Relaxed structures from a DFT study of these cases:
- a full inhibitor layer of 1,3-dimethylimidazol-2-ylidene (bound by IMe + H* → C5H9N2*) on methylated amorphous SiO2 (a model of SiOCH), with 2.8 Si-CH3 and 1.4 OH per nm²
- an inhibitor layer of 1,3-dimethylimidazol-2-ylidene (bound by IMe + H* → C5H9N2*) on methylated amorphous SiO2 (a model of SiOCH), with 2.8 Si-CH3 and 1.4 OH per nm²

They can include metastable forms and reference structures, such as a clean host or a free molecule. Learned potentials proposed many of the starting structures, and made any amorphous part.

A slab (C4H20O56Si29), relaxed in r2SCAN+rVV10 with the first 34 atoms held:
109
Lattice="12.0481 0 0 -0.1842 12.0409 0 0 0 27.5" pbc="T T F"
H 6.495 8.504 6
H 1.397 2.37 6.221
H 5.891 4.253 6.189
H 11.44 11.547 6.235
O 0.269 11.591 6.618
O 0.771 2.226 6.933
O 8.161 3.645 7.092
H 10.633 4.226 7.212
Si 6.606 3.958 7.436
Si 6.571 8.685 7.449
Si 0.771 0.764 7.654
O 7.192 10.182 7.743
H 2.94 4.14 7.884
Si 9.444 3.98 8.027
O 5.941 2.668 8.148
O 7.549 7.546 8.092
O 5.076 8.57 8.086
O 2.237 0.405 8.21
O 6.488 5.182 8.481
O 9.145 0.083 8.704
O 11.695 0.874 8.784
O 9.067 5.368 8.81
O 3.884 10.753 8.875
O 9.703 2.679 8.951
Si 7.654 6.183 8.968
Si 7.948 10.878 9
Si 3.326 0.06 9.347
Si 10.2 1.178 9.301
Si 4.285 9.267 9.312
O 8.806 9.659 9.647
O 2.968 8.441 9.835
O 6.863 11.426 10.101
O 5.329 9.28 10.562
O 2.308 11.819 10.685
Si 3.015 4.299 9.331
O 3.014 5.894 9.466
O 4.473 1.163 9.661
Si 5.365 2.514 9.669
O 4.383 3.745 9.989
O 1.801 3.602 10.152
O 7.307 6.462 10.517
Si 2.85 7.023 10.579
O 6.536 2.622 10.807
O 10.321 1.087 10.904
Si 9.205 9.482 11.212
O 1.408 6.794 11.287
O 11.725 3.259 11.543
O 10.683 10.029 11.477
O 4.137 7.031 11.58
Si 1.297 3.316 11.667
O 9.019 7.969 11.719
Si 7.093 11.466 11.714
Si 10.462 2.336 11.925
O 9.035 3.157 11.864
Si 4.968 8.401 11.918
Si 7.576 2.413 12.036
Si 7.676 7.091 11.952
Si 2.007 0.294 12.134
O 7.93 0.846 12.073
O 8.179 10.353 12.095
O 1.966 1.929 12.211
O 0.316 11.834 12.337
O 6.408 7.963 12.517
O 1.678 4.577 12.646
Si 1.153 6.126 12.75
O 5.862 11.255 12.738
Si 11.433 10.607 12.785
O 3.973 9.247 12.866
O 8.007 5.963 13.036
O 11.689 6.136 13.347
O 0.266 9.355 13.294
O 2.741 11.616 13.259
O 10.746 1.825 13.419
O 7.067 2.767 13.535
O 1.924 7.172 13.742
H 9.218 3.886 13.774
O 10.389 11.245 13.871
Si 3.353 10.279 13.958
Si 1.131 8.481 14.352
Si 5.965 11.241 14.403
Si 10.312 0.694 14.494
Si 8.491 5.779 14.582
O 9.145 4.278 14.654
H 7.096 9.124 14.668
H 8.286 10.413 14.745
O 6.225 0.724 14.916
O 8.778 1.044 14.863
Si 7.363 1.874 14.907
Si 11.299 6.486 14.928
O 2.263 9.5 14.881
O 4.535 10.706 14.947
O 9.708 6.807 14.961
C 7.28 10.132 15.042
H 6.215 5.497 15.434
O 0.06 7.849 15.387
H 11.41 4.169 15.703
C 7.088 6.081 15.726
H 6.815 7.137 15.683
O 11.253 0.759 15.809
H 0.881 5.035 16.011
C 11.84 5.114 16.031
H 7.226 10.109 16.133
H 11.153 1.513 16.394
C 7.174 2.783 16.487
H 6.251 3.362 16.495
H 8.008 3.443 16.708
H 7.336 5.847 16.762
H 11.538 5.303 17.063
H 7.095 2.034 17.279
